Relaxed structures from a DFT study of an N dangling bond (backed by three Ga) near the interface of Si3N4 on the polar faces of GaN

They can include metastable forms and reference structures, such as a clean host or a free molecule. Learned potentials proposed many of the starting structures, and made any amorphous part.

A periodic cell (Ga75H20N146Si50, charge -1), relaxed in r2SCAN:
291
Lattice="11.4786 0 0 -0.4415 11.4701 0 -0.2932 -0.2245 23.9293" pbc="T T T"
H 7.275 10.273 0.027
N 10.165 1.235 0.442
N 0.041 6.621 0.543
N 9.188 4.401 0.688
N 7.002 1.967 0.802
N 3.847 2.717 0.846
N 0.765 3.569 0.841
N 6.14 4.982 0.769
N 2.185 8.86 0.838
N 10.579 9.639 0.79
N 4.313 11.095 0.786
N 1.706 0.438 0.859
N 3.065 5.779 0.874
N 8.319 7.359 0.933
N 5.28 8.082 0.905
N 7.437 10.403 1.014
Ga 8.754 2.486 1.252
Ga 10.16 7.922 1.305
Ga 9.305 10.9 1.259
Ga 6.554 0.266 1.443
Ga 0.41 1.67 1.356
Ga 5.702 3.172 1.411
Ga 10.955 4.891 1.418
Ga 4.761 6.267 1.417
Ga 1.786 7.039 1.361
Ga 0.795 10.172 1.351
Ga 3.381 0.899 1.469
Ga 2.585 4.088 1.466
Ga 7.863 5.573 1.459
Ga 3.922 9.34 1.496
Ga 7.021 8.616 1.566
N 0.362 1.743 3.341
N 8.803 2.508 3.274
N 10.976 4.832 3.342
N 10.11 7.833 3.324
N 9.218 10.946 3.307
N 6.541 0.197 3.402
N 3.488 0.954 3.419
N 5.662 3.263 3.374
N 2.577 4.004 3.412
N 7.881 5.55 3.384
N 4.823 6.318 3.391
N 1.701 7.091 3.355
N 3.923 9.365 3.418
N 0.844 10.133 3.382
N 7.012 8.613 3.474
Ga 10.542 9.648 3.928
Ga 1.69 0.448 3.982
Ga 10.096 1.227 3.983
Ga 7.022 1.995 3.954
Ga 3.909 2.738 4.029
Ga 0.806 3.508 3.993
Ga 9.219 4.269 3.977
Ga 6.112 5.032 4.018
Ga 3.029 5.811 3.979
Ga -0.05 6.609 4.011
Ga 8.37 7.338 4.014
Ga 2.128 8.869 4.018
Ga 7.475 10.432 4.001
Ga 5.241 8.086 4.057
Ga 4.355 11.158 4.055
N 7.013 1.989 5.933
N 9.221 4.276 5.936
N 10.536 9.649 5.927
N 1.695 0.464 5.968
N 10.1 1.228 5.961
N 3.909 2.746 5.984
N 0.816 3.513 5.957
N 6.122 5.034 5.965
N 3.029 5.806 5.951
N -0.057 6.582 5.969
N 8.348 7.344 5.965
N 5.233 8.096 5.997
N 2.14 8.874 5.977
N 7.458 10.416 5.965
N 4.35 11.161 6.005
Ga 6.568 0.209 6.596
Ga 3.451 0.967 6.618
Ga 0.385 1.733 6.62
Ga 8.771 2.493 6.582
Ga 5.681 3.245 6.59
Ga 2.582 4.026 6.597
Ga 10.986 4.791 6.587
Ga 7.892 5.556 6.561
Ga 4.79 6.301 6.596
Ga 1.718 7.087 6.59
Ga 10.112 7.885 6.588
Ga 7.011 8.626 6.573
Ga 3.9 9.372 6.61
Ga 0.811 10.152 6.605
Ga 9.227 10.909 6.596
N 8.763 2.499 8.541
N 5.672 3.239 8.546
N 10.997 4.791 8.546
N 7.885 5.566 8.504
N 4.793 6.29 8.549
N 1.723 7.09 8.539
N 10.114 7.906 8.549
N 7.001 8.628 8.523
N 6.553 0.197 8.564
N 3.451 0.97 8.58
N 0.394 1.73 8.601
N 2.582 4.021 8.561
N 3.898 9.359 8.555
N 0.822 10.151 8.591
N 9.22 10.911 8.569
Ga 9.21 4.302 9.126
Ga -0.05 6.603 9.134
Ga 8.341 7.357 9.116
Ga 5.239 8.084 9.138
Ga 10.091 1.228 9.191
Ga 6.998 1.981 9.187
Ga 3.902 2.753 9.214
Ga 0.837 3.516 9.239
Ga 6.133 5.019 9.155
Ga 3.017 5.802 9.197
Ga 2.137 8.862 9.217
Ga 7.45 10.399 9.182
Ga 4.323 11.144 9.173
Ga 1.711 0.444 9.279
Ga 10.551 9.681 9.275
N 8.348 7.378 11.035
N 10.067 1.244 11.136
N 9.201 4.341 11.053
N 6.145 4.987 11.109
N 3.008 5.804 11.146
N -0.057 6.637 11.058
N 5.248 8.048 11.077
N 4.28 11.095 11.112
N 6.996 1.962 11.159
N 3.899 2.76 11.173
N 0.83 3.529 11.241
N 2.148 8.835 11.18
N 7.433 10.395 11.156
N 1.722 0.43 11.269
N 10.558 9.744 11.318
Ga 6.48 0.155 11.713
Ga 8.777 2.565 11.696
Ga 10.963 4.87 11.651
Ga 7.875 5.625 11.713
Ga 4.8 6.253 11.704
Ga 10.095 7.899 11.73
Ga 7.001 8.588 11.7
Ga 3.934 9.284 11.747
Ga 5.671 3.22 11.774
Ga 1.677 7.053 11.815
Ga 3.495 0.966 11.861
Ga 0.354 1.713 11.851
Ga 2.605 4.054 11.923
Ga 9.131 11 11.864
Ga 0.931 10.106 12.009
H 3.783 1.125 13.445
H 0.21 1.52 13.39
N 6.101 -0.013 13.545
N 8.946 2.949 13.55
N 10.793 5.199 13.585
N 8.082 5.775 13.632
N 5.012 6.1 13.601
N 9.997 7.819 13.629
N 6.983 8.279 13.591
N 1.401 7.125 13.739
N 4.058 8.678 13.742
N 2.948 4.274 13.799
N 9.023 -0.01 13.934
N 5.576 3.133 13.865
H -0.016 4.533 14.003
N 1.566 9.812 13.962
H 6.548 3.38 14.091
Si 9.15 4.571 14.08
Si 8.4 7.418 14.149
H 4.263 9.615 14.124
Si 5.495 7.608 14.194
Si -0.219 6.835 14.266
Si 4.553 4.646 14.356
H 0.446 2.652 14.452
Si 2.383 8.333 14.482
H 9.321 10.963 14.484
Si 5.587 1.32 14.569
Si 6.956 11.169 14.618
Si 8.831 1.71 14.71
N 0.548 3.394 15.15
N 7.249 1.369 15.273
Si 2.17 3.902 15.267
Si 0.889 10.59 15.256
N 1.513 0.798 15.507
N 9.202 4.324 15.747
N 10.665 10.635 15.681
N 3.361 2.73 15.845
N 4.649 0.449 15.901
N 10.092 1.83 15.908
N 5.691 7.643 15.905
N 8.466 7.854 15.856
N 6.586 10.167 15.926
N -0.39 6.784 16.014
N 4.703 4.825 16.086
Si 10.611 3.453 16.174
N 2.802 8.034 16.169
Si -0.111 0.795 16.287
Si 3.013 1.169 16.28
H 9.045 5.113 16.36
N 1.947 5.25 16.397
Si 7.036 8.582 16.446
Si 9.802 7.577 16.9
Si 4.373 7.919 16.902
N 1.285 10.018 16.896
Si 5.268 10.858 16.92
Si 4.53 3.333 16.98
H 6.415 2.053 17.063
Si 3.441 5.387 17.204
Si 0.494 5.746 17.159
Si -0.367 10.189 17.305
N 4.244 9.57 17.528
N 11.071 4.2 17.613
Si 2.507 9.158 17.606
N 5.687 2.353 17.717
H 6.817 6.02 17.809
N 2.587 1.346 17.928
N 10.297 8.906 17.941
N -0.149 0.307 18.006
N 9.396 6.424 18.087
N 4.062 6.69 18.101
N 6.847 0.116 18.17
N 3.487 3.993 18.195
N 7.081 8.76 18.155
H 2.047 0.604 18.346
N 0.597 6.742 18.592
H 8.739 2.125 18.663
Si 7.92 5.972 18.782
Si 2.665 2.724 18.942
Si 7.363 10.354 18.884
N 9.646 2.192 19.118
Si 10.058 3.874 19.054
Si 5.904 1.268 19.154
N 8.35 4.409 19.328
N 2.104 8.842 19.335
Si 10.363 0.672 19.433
Si 10.557 6.506 19.382
N 8.971 10.663 19.502
Si 10.099 9.284 19.647
Si 6.5 8.116 19.73
Si 4.273 6.269 19.83
N 4.966 -0.069 19.946
N 1.29 3.02 19.966
Si 1.596 7.262 19.95
N 3.81 2.294 20.121
N 10.922 4.968 20.074
N 5.42 4.891 20.163
N 7.488 6.834 20.229
N 2.56 5.854 20.27
N 9.878 7.763 20.323
N 4.889 7.915 20.275
N 6.624 9.753 20.313
N 6.397 2.466 20.368
Si 7.113 4.031 20.44
N 2.136 0.316 20.507
Si 1.115 4.645 20.619
N -0.031 9.882 20.576
Si 1.709 10.06 20.582
Si 3.769 0.733 20.801
Si 4.893 3.36 20.762
Si 4.77 9.733 20.806
N 10.985 0.926 21.14
Si 1.122 1.59 21.063
H -0.403 10.652 21.145
Si 8.672 7.349 21.479
H 0.16 8.23 21.539
N 0.696 7.362 21.558
N 3.127 9.876 21.673
Si 7.239 10.073 21.925
N 8.363 0.263 22.152
N 7.363 4.295 22.175
N 0.769 4.826 22.322
N 8.102 8.683 22.311
N 4.518 3.63 22.418
N 9.545 6.013 22.361
N 5.512 10.146 22.401
H 7.566 0.801 22.513
N 4.072 0.935 22.475
Si 9.804 1.239 22.521
N 1.674 2.3 22.539
N 10.121 3.026 22.518
H 5.491 6.11 22.563
Si -0.166 6.239 22.664
Si 8.973 4.386 22.843
Si 5.789 4.717 22.952
Si 4.042 10.824 22.969
Si 3.426 2.401 23.057
Si 0.376 3.349 23.05
H 1.94 8.633 23.745
H 5.03 7.914 23.815
H 7.959 7.305 23.853

A periodic cell (Ga75H20N146Si50, net moment 1 μB), relaxed in r2SCAN:
291
Lattice="11.4786 0 0 -0.4415 11.4701 0 -0.2932 -0.2245 23.9293" pbc="T T T"
H 7.205 10.298 0.02
N 10.16 1.234 0.437
N 0.035 6.624 0.542
N 9.184 4.404 0.686
N 1.692 0.437 0.837
N 6.992 1.966 0.797
N 3.84 2.716 0.839
N 0.763 3.564 0.836
N 6.13 4.979 0.764
N 2.173 8.855 0.827
N 4.302 11.092 0.782
N 3.057 5.777 0.864
N 8.298 7.349 0.922
N 5.266 8.077 0.893
N 10.538 9.635 0.954
N 7.406 10.403 1.004
Ga 8.737 2.499 1.25
Ga 10.129 7.822 1.329
Ga 9.219 10.976 1.286
Ga 0.402 1.676 1.356
Ga 5.692 3.172 1.409
Ga 10.952 4.87 1.42
Ga 4.752 6.261 1.413
Ga 1.784 7.03 1.365
Ga 0.858 10.187 1.379
Ga 6.526 0.276 1.45
Ga 3.376 0.905 1.455
Ga 2.583 4.086 1.465
Ga 7.843 5.556 1.461
Ga 3.92 9.338 1.491
Ga 7.001 8.613 1.558
N 0.355 1.74 3.334
N 8.795 2.505 3.268
N 10.968 4.83 3.339
N 10.102 7.836 3.311
N 9.211 10.942 3.292
N 6.53 0.198 3.402
N 3.474 0.949 3.405
N 5.654 3.26 3.369
N 2.57 4.002 3.407
N 7.873 5.547 3.38
N 4.815 6.316 3.384
N 1.693 7.089 3.35
N 3.911 9.363 3.41
N 0.823 10.125 3.367
N 7.002 8.611 3.462
Ga 1.682 0.453 3.988
Ga 10.09 1.237 3.987
Ga 7.012 1.996 3.96
Ga 3.901 2.735 4.029
Ga 0.803 3.507 3.997
Ga 9.211 4.267 3.982
Ga 6.101 5.029 4.021
Ga 3.024 5.806 3.983
Ga -0.051 6.599 4.015
Ga 8.349 7.332 4.016
Ga 2.124 8.859 4.022
Ga 10.527 9.645 3.957
Ga 7.453 10.427 4.004
Ga 5.229 8.082 4.057
Ga 4.342 11.157 4.056
N 7.007 1.987 5.931
N 9.215 4.274 5.933
N 3.022 5.804 5.947
N 10.528 9.647 5.926
N 1.687 0.458 5.96
N 10.093 1.223 5.953
N 3.902 2.743 5.979
N 0.809 3.509 5.953
N 6.114 5.032 5.962
N -0.066 6.581 5.962
N 8.342 7.343 5.957
N 5.226 8.095 5.99
N 2.13 8.874 5.97
N 7.453 10.414 5.957
N 4.342 11.159 5.999
Ga 6.56 0.208 6.598
Ga 3.446 0.965 6.622
Ga 0.379 1.731 6.623
Ga 8.763 2.492 6.585
Ga 5.673 3.243 6.593
Ga 2.576 4.023 6.6
Ga 10.98 4.788 6.591
Ga 7.884 5.552 6.564
Ga 4.784 6.299 6.6
Ga 1.712 7.084 6.594
Ga 10.103 7.879 6.597
Ga 7.004 8.624 6.576
Ga 3.895 9.371 6.612
Ga 0.806 10.15 6.616
Ga 9.217 10.91 6.605
N 8.76 2.496 8.538
N 5.667 3.237 8.544
N 10.993 4.79 8.542
N 7.881 5.565 8.501
N 4.789 6.288 8.546
N 1.718 7.088 8.535
N 10.11 7.905 8.548
N 6.997 8.627 8.519
N 6.548 0.194 8.56
N 3.446 0.967 8.577
N 0.389 1.728 8.596
N 2.578 4.019 8.558
N 3.893 9.357 8.551
N 0.817 10.148 8.589
N 9.216 10.909 8.567
Ga 9.206 4.301 9.128
Ga -0.054 6.601 9.138
Ga 8.336 7.354 9.12
Ga 5.235 8.082 9.14
Ga 10.087 1.227 9.195
Ga 6.994 1.979 9.188
Ga 3.898 2.751 9.217
Ga 0.834 3.514 9.242
Ga 6.129 5.017 9.157
Ga 3.014 5.8 9.199
Ga 2.134 8.859 9.222
Ga 7.445 10.397 9.186
Ga 4.319 11.141 9.176
Ga 1.707 0.442 9.283
Ga 10.546 9.68 9.282
N 8.347 7.377 11.035
N 10.065 1.242 11.135
N 9.199 4.34 11.052
N 6.143 4.985 11.108
N 3.007 5.802 11.145
N -0.058 6.635 11.057
N 5.247 8.047 11.076
N 4.279 11.094 11.112
N 6.995 1.96 11.156
N 3.897 2.757 11.172
N 0.829 3.527 11.239
N 2.147 8.832 11.179
N 7.431 10.394 11.155
N 1.719 0.428 11.266
N 10.556 9.742 11.316
Ga 6.478 0.154 11.715
Ga 8.775 2.564 11.698
Ga 10.962 4.868 11.653
Ga 7.873 5.623 11.716
Ga 4.799 6.251 11.705
Ga 10.094 7.897 11.732
Ga 7 8.587 11.703
Ga 5.67 3.217 11.775
Ga 1.677 7.051 11.816
Ga 3.934 9.282 11.75
Ga 3.491 0.964 11.864
Ga 0.352 1.711 11.853
Ga 2.605 4.052 11.925
Ga 9.129 10.999 11.867
Ga 0.93 10.103 12.01
H 3.766 1.117 13.444
H 0.209 1.521 13.39
N 6.106 -0.011 13.547
N 8.948 2.948 13.55
N 10.796 5.198 13.586
N 8.084 5.774 13.633
N 5.015 6.099 13.601
N 10 7.818 13.63
N 6.986 8.28 13.593
N 1.405 7.123 13.74
N 4.061 8.678 13.743
N 2.954 4.271 13.799
N 9.029 -0.012 13.932
N 5.582 3.13 13.864
H -0.012 4.533 14.004
N 1.57 9.811 13.959
H 6.554 3.378 14.086
Si 9.152 4.57 14.082
Si 8.403 7.417 14.149
H 4.266 9.615 14.124
Si 5.499 7.607 14.195
Si -0.215 6.834 14.266
Si 4.56 4.645 14.355
H 0.449 2.656 14.451
Si 2.386 8.332 14.481
H 9.328 10.961 14.481
Si 5.6 1.321 14.573
Si 6.963 11.166 14.617
Si 8.838 1.709 14.71
N 0.554 3.395 15.152
N 7.258 1.367 15.277
Si 2.178 3.9 15.267
Si 0.897 10.592 15.252
N 1.522 0.8 15.504
N 9.206 4.324 15.749
N 10.672 10.638 15.678
N 3.37 2.731 15.848
N 4.658 0.45 15.903
N 10.098 1.831 15.909
N 5.697 7.643 15.906
N 8.472 7.853 15.858
N 6.594 10.167 15.928
N -0.384 6.784 16.016
N 4.713 4.825 16.087
Si 10.616 3.455 16.174
N 2.808 8.036 16.17
Si -0.101 0.799 16.281
Si 3.022 1.169 16.278
H 9.045 5.113 16.361
N 1.956 5.249 16.398
Si 7.042 8.581 16.444
Si 9.808 7.579 16.899
Si 4.378 7.92 16.902
N 1.292 10.022 16.895
Si 5.275 10.857 16.919
Si 4.542 3.334 16.98
H 6.426 2.053 17.064
Si 3.452 5.387 17.203
Si 0.504 5.747 17.154
Si -0.361 10.192 17.299
N 4.252 9.57 17.531
N 11.076 4.204 17.614
Si 2.514 9.161 17.603
N 5.699 2.353 17.719
H 6.813 6.041 17.844
N 2.596 1.344 17.927
N 10.306 8.909 17.941
N -0.142 0.31 18.003
N 9.4 6.43 18.092
N 4.069 6.691 18.102
N 6.858 0.112 18.175
N 3.5 3.994 18.198
N 7.09 8.76 18.157
H 2.049 0.603 18.34
H 8.751 2.13 18.646
N 0.609 6.742 18.591
Si 7.931 5.985 18.8
Si 2.675 2.723 18.935
Si 7.377 10.353 18.884
N 9.647 2.198 19.121
Si 10.066 3.879 19.053
Si 5.918 1.268 19.152
N 8.359 4.419 19.339
N 2.114 8.844 19.337
Si 10.368 0.677 19.421
Si 10.571 6.507 19.376
N 8.984 10.665 19.506
Si 10.116 9.29 19.645
Si 6.508 8.118 19.725
Si 4.281 6.27 19.826
Si 1.609 7.263 19.945
N 4.982 -0.073 19.954
N 1.302 3.021 19.965
N 3.818 2.293 20.119
N 10.932 4.971 20.078
N 5.432 4.895 20.168
N 2.57 5.854 20.273
N 7.504 6.854 20.255
N 9.903 7.766 20.323
N 4.899 7.917 20.276
N 6.647 9.747 20.324
N 6.404 2.466 20.371
Si 7.12 4.03 20.439
N 2.148 0.315 20.51
Si 1.129 4.647 20.613
N -0.02 9.884 20.59
Si 1.722 10.059 20.583
Si 3.781 0.735 20.797
Si 4.899 3.362 20.756
Si 4.784 9.73 20.807
N 10.992 0.932 21.136
Si 1.133 1.592 21.055
H -0.387 10.677 21.131
Si 8.702 7.365 21.478
H 0.171 8.231 21.532
N 0.71 7.364 21.565
N 3.141 9.871 21.679
Si 7.262 10.097 21.924
N 8.365 0.285 22.145
N 7.367 4.296 22.177
N 0.778 4.826 22.323
N 8.19 8.734 22.331
N 4.518 3.634 22.413
N 9.551 6.021 22.366
N 5.532 10.146 22.408
H 7.563 0.829 22.486
N 4.081 0.936 22.474
Si 9.808 1.255 22.497
N 1.678 2.297 22.538
N 10.124 3.031 22.52
H 5.5 6.118 22.564
Si -0.157 6.235 22.65
Si 8.972 4.392 22.839
Si 5.789 4.719 22.944
Si 3.43 2.403 23.047
Si 0.383 3.349 23.043
Si 4.051 10.825 22.961
H 1.937 8.627 23.734
H 7.944 7.279 23.841
H 5.011 7.907 23.802

A periodic cell (Ga75H20N146Si50, charge +1), relaxed in r2SCAN:
291
Lattice="11.4786 0 0 -0.4415 11.4701 0 -0.2932 -0.2245 23.9293" pbc="T T T"
H 7.239 10.277 0.02
N 10.166 1.232 0.439
N 0.036 6.622 0.541
N 9.185 4.402 0.687
N 6.996 1.966 0.789
N 3.845 2.718 0.842
N 0.761 3.569 0.84
N 6.133 4.981 0.764
N 2.178 8.861 0.823
N 10.551 9.63 0.835
N 4.307 11.094 0.782
N 1.7 0.447 0.915
N 3.055 5.778 0.905
N 8.305 7.351 0.926
N 5.27 8.081 0.892
N 7.423 10.401 1.004
Ga 8.743 2.491 1.256
Ga 10.138 7.883 1.315
Ga 0.8 10.156 1.347
Ga 9.269 10.923 1.272
Ga 6.548 0.271 1.449
Ga 0.381 1.694 1.373
Ga 5.703 3.173 1.414
Ga 10.947 4.886 1.423
Ga 4.771 6.269 1.418
Ga 1.768 7.047 1.37
Ga 3.409 0.909 1.476
Ga 2.576 4.07 1.474
Ga 7.853 5.564 1.464
Ga 3.921 9.34 1.493
Ga 7.009 8.614 1.564
N 0.356 1.745 3.341
N 8.797 2.507 3.268
N 10.969 4.832 3.34
N 1.693 7.093 3.348
N 10.103 7.835 3.314
N 9.21 10.945 3.297
N 6.534 0.199 3.399
N 3.48 0.954 3.414
N 5.657 3.261 3.369
N 2.571 4.006 3.41
N 7.874 5.548 3.381
N 4.813 6.317 3.381
N 3.914 9.367 3.41
N 0.824 10.14 3.358
N 7.003 8.612 3.466
Ga 10.522 9.646 3.941
Ga 1.684 0.458 3.993
Ga 10.086 1.231 3.989
Ga 7.016 1.996 3.963
Ga 3.907 2.741 4.035
Ga 0.8 3.515 4.003
Ga 9.211 4.268 3.983
Ga 6.105 5.031 4.022
Ga 3.024 5.812 3.988
Ga -0.058 6.605 4.016
Ga 8.355 7.335 4.017
Ga 2.127 8.868 4.014
Ga 7.46 10.429 4.005
Ga 5.233 8.086 4.058
Ga 4.351 11.157 4.06
N 7.009 1.989 5.932
N 9.216 4.276 5.934
N 3.023 5.807 5.948
N 10.533 9.649 5.92
N 1.69 0.46 5.962
N 10.096 1.226 5.955
N 3.903 2.746 5.981
N 0.811 3.512 5.955
N 6.115 5.034 5.962
N -0.063 6.582 5.963
N 8.343 7.344 5.959
N 5.226 8.096 5.99
N 2.131 8.878 5.964
N 7.454 10.415 5.959
N 4.345 11.162 6.001
Ga 6.563 0.209 6.599
Ga 3.448 0.967 6.623
Ga 0.38 1.733 6.624
Ga 8.765 2.494 6.585
Ga 5.677 3.245 6.594
Ga 2.577 4.026 6.602
Ga 10.98 4.791 6.591
Ga 7.886 5.555 6.563
Ga 4.785 6.301 6.601
Ga 1.712 7.088 6.592
Ga 10.105 7.882 6.592
Ga 7.006 8.626 6.574
Ga 3.895 9.372 6.61
Ga 0.806 10.152 6.614
Ga 9.22 10.91 6.6
N 8.761 2.497 8.539
N 5.668 3.238 8.546
N 10.994 4.791 8.544
N 7.881 5.566 8.502
N 4.789 6.289 8.549
N 1.72 7.09 8.535
N 10.111 7.906 8.546
N 6.998 8.627 8.519
N 6.549 0.195 8.561
N 3.447 0.969 8.579
N 0.391 1.729 8.598
N 2.579 4.02 8.562
N 3.893 9.358 8.55
N 0.819 10.151 8.59
N 9.218 10.91 8.565
Ga 9.206 4.301 9.126
Ga -0.054 6.603 9.134
Ga 8.337 7.356 9.117
Ga 5.236 8.084 9.138
Ga 10.088 1.227 9.192
Ga 6.996 1.979 9.186
Ga 3.899 2.752 9.214
Ga 0.834 3.515 9.24
Ga 6.131 5.019 9.155
Ga 3.015 5.802 9.197
Ga 2.135 8.861 9.218
Ga 7.447 10.397 9.181
Ga 4.321 11.142 9.172
Ga 1.708 0.444 9.282
Ga 10.547 9.68 9.277
N 8.348 7.377 11.035
N 10.067 1.243 11.135
N 9.2 4.34 11.053
N 6.144 4.986 11.11
N -0.058 6.636 11.057
N 5.248 8.046 11.077
N 4.28 11.093 11.111
N 6.996 1.959 11.158
N 3.899 2.757 11.177
N 0.831 3.528 11.243
N 3.008 5.801 11.15
N 2.147 8.832 11.179
N 7.434 10.392 11.152
N 1.722 0.43 11.271
N 10.557 9.742 11.315
Ga 10.961 4.869 11.649
Ga 6.482 0.151 11.707
Ga 8.777 2.563 11.696
Ga 7.875 5.623 11.71
Ga 4.802 6.252 11.7
Ga 10.093 7.899 11.727
Ga 7.002 8.588 11.699
Ga 3.934 9.282 11.744
Ga 5.674 3.218 11.767
Ga 1.675 7.052 11.81
Ga 3.496 0.962 11.86
Ga 0.352 1.712 11.854
Ga 2.606 4.049 11.912
Ga 9.131 10.999 11.86
Ga 0.928 10.104 12.001
H 3.8 1.126 13.448
H 0.209 1.53 13.394
N 6.108 -0.025 13.54
N 8.943 2.948 13.552
N 10.79 5.198 13.585
N 8.079 5.775 13.633
N 5.012 6.097 13.604
N 9.998 7.816 13.629
N 6.984 8.281 13.593
N 1.408 7.111 13.743
N 4.059 8.673 13.744
N 2.963 4.268 13.811
N 9.03 -0.013 13.931
N 5.583 3.128 13.87
H -0.02 4.531 14
N 1.562 9.799 13.96
H 6.559 3.37 14.087
Si 9.147 4.569 14.081
Si 8.401 7.418 14.149
H 4.264 9.613 14.12
Si 5.497 7.611 14.194
Si -0.22 6.83 14.265
Si 4.581 4.64 14.363
H 0.447 2.662 14.452
Si 2.387 8.328 14.48
H 9.328 10.959 14.477
Si 5.599 1.311 14.554
Si 6.965 11.16 14.612
Si 8.834 1.705 14.706
N 0.547 3.401 15.157
N 7.253 1.36 15.271
Si 2.161 3.916 15.282
Si 0.89 10.585 15.251
N 1.519 0.795 15.5
N 10.667 10.636 15.681
N 9.2 4.327 15.751
N 4.653 0.457 15.895
N 10.093 1.831 15.91
N 3.347 2.747 15.859
N 5.696 7.639 15.907
N 8.47 7.852 15.859
N 6.59 10.165 15.927
N -0.386 6.785 16.018
N 4.719 4.824 16.094
Si 10.606 3.455 16.177
N 2.808 8.033 16.172
Si -0.108 0.797 16.28
Si 3.017 1.166 16.268
H 9.039 5.119 16.359
N 1.955 5.259 16.407
Si 7.04 8.58 16.443
Si 9.805 7.579 16.901
Si 4.38 7.921 16.903
N 1.288 10.02 16.896
Si 5.273 10.862 16.911
Si 4.546 3.336 16.984
H 6.425 2.05 17.062
Si 3.454 5.391 17.207
Si 0.496 5.751 17.159
Si -0.364 10.191 17.301
N 4.247 9.574 17.524
N 11.074 4.204 17.618
Si 2.509 9.16 17.603
N 5.693 2.343 17.716
H 6.816 6.032 17.834
N 2.592 1.344 17.92
N 10.303 8.908 17.945
N -0.142 0.31 18.006
N 9.402 6.432 18.099
N 4.071 6.692 18.106
N 6.851 0.111 18.173
N 3.496 3.991 18.195
N 7.088 8.76 18.156
H 2.017 0.613 18.312
H 8.752 2.129 18.649
N 0.606 6.742 18.596
Si 7.929 5.977 18.794
Si 2.672 2.717 18.938
Si 7.374 10.354 18.881
N 9.649 2.197 19.125
Si 10.065 3.876 19.057
Si 5.91 1.264 19.155
N 8.361 4.416 19.341
N 2.114 8.842 19.336
Si 10.368 0.677 19.427
Si 10.57 6.509 19.384
N 8.979 10.666 19.507
Si 10.11 9.295 19.643
Si 6.509 8.121 19.723
Si 4.283 6.27 19.829
Si 1.609 7.263 19.945
N 4.979 -0.078 19.956
N 1.308 3.018 19.976
N 3.827 2.287 20.109
N 10.939 4.97 20.08
N 5.431 4.893 20.162
N 7.504 6.851 20.248
N 2.571 5.854 20.274
N 9.894 7.771 20.331
N 4.902 7.916 20.276
N 6.642 9.751 20.32
N 6.404 2.465 20.366
Si 7.123 4.026 20.442
N 2.144 0.314 20.505
Si 1.136 4.646 20.621
N -0.023 9.881 20.586
Si 1.719 10.058 20.58
Si 3.777 0.731 20.797
Si 4.898 3.361 20.755
Si 4.778 9.726 20.808
N 10.989 0.925 21.14
Si 1.127 1.584 21.061
H -0.394 10.659 21.145
Si 8.691 7.35 21.48
H 0.174 8.234 21.541
N 0.698 7.358 21.554
N 3.134 9.869 21.679
Si 7.248 10.109 21.923
N 8.362 0.284 22.154
N 7.365 4.295 22.176
N 0.783 4.823 22.328
N 8.138 8.714 22.312
N 4.513 3.633 22.412
N 9.55 6.016 22.361
N 5.524 10.149 22.403
H 7.57 0.819 22.534
N 4.075 0.934 22.473
Si 9.809 1.25 22.512
N 10.125 3.031 22.517
N 1.669 2.28 22.552
H 5.493 6.113 22.559
Si -0.159 6.235 22.661
Si 8.971 4.386 22.845
Si 5.789 4.718 22.947
Si 0.375 3.346 23.049
Si 4.047 10.824 22.966
Si 3.431 2.4 23.053
H 1.942 8.626 23.731
H 7.942 7.278 23.846
H 5.02 7.911 23.802
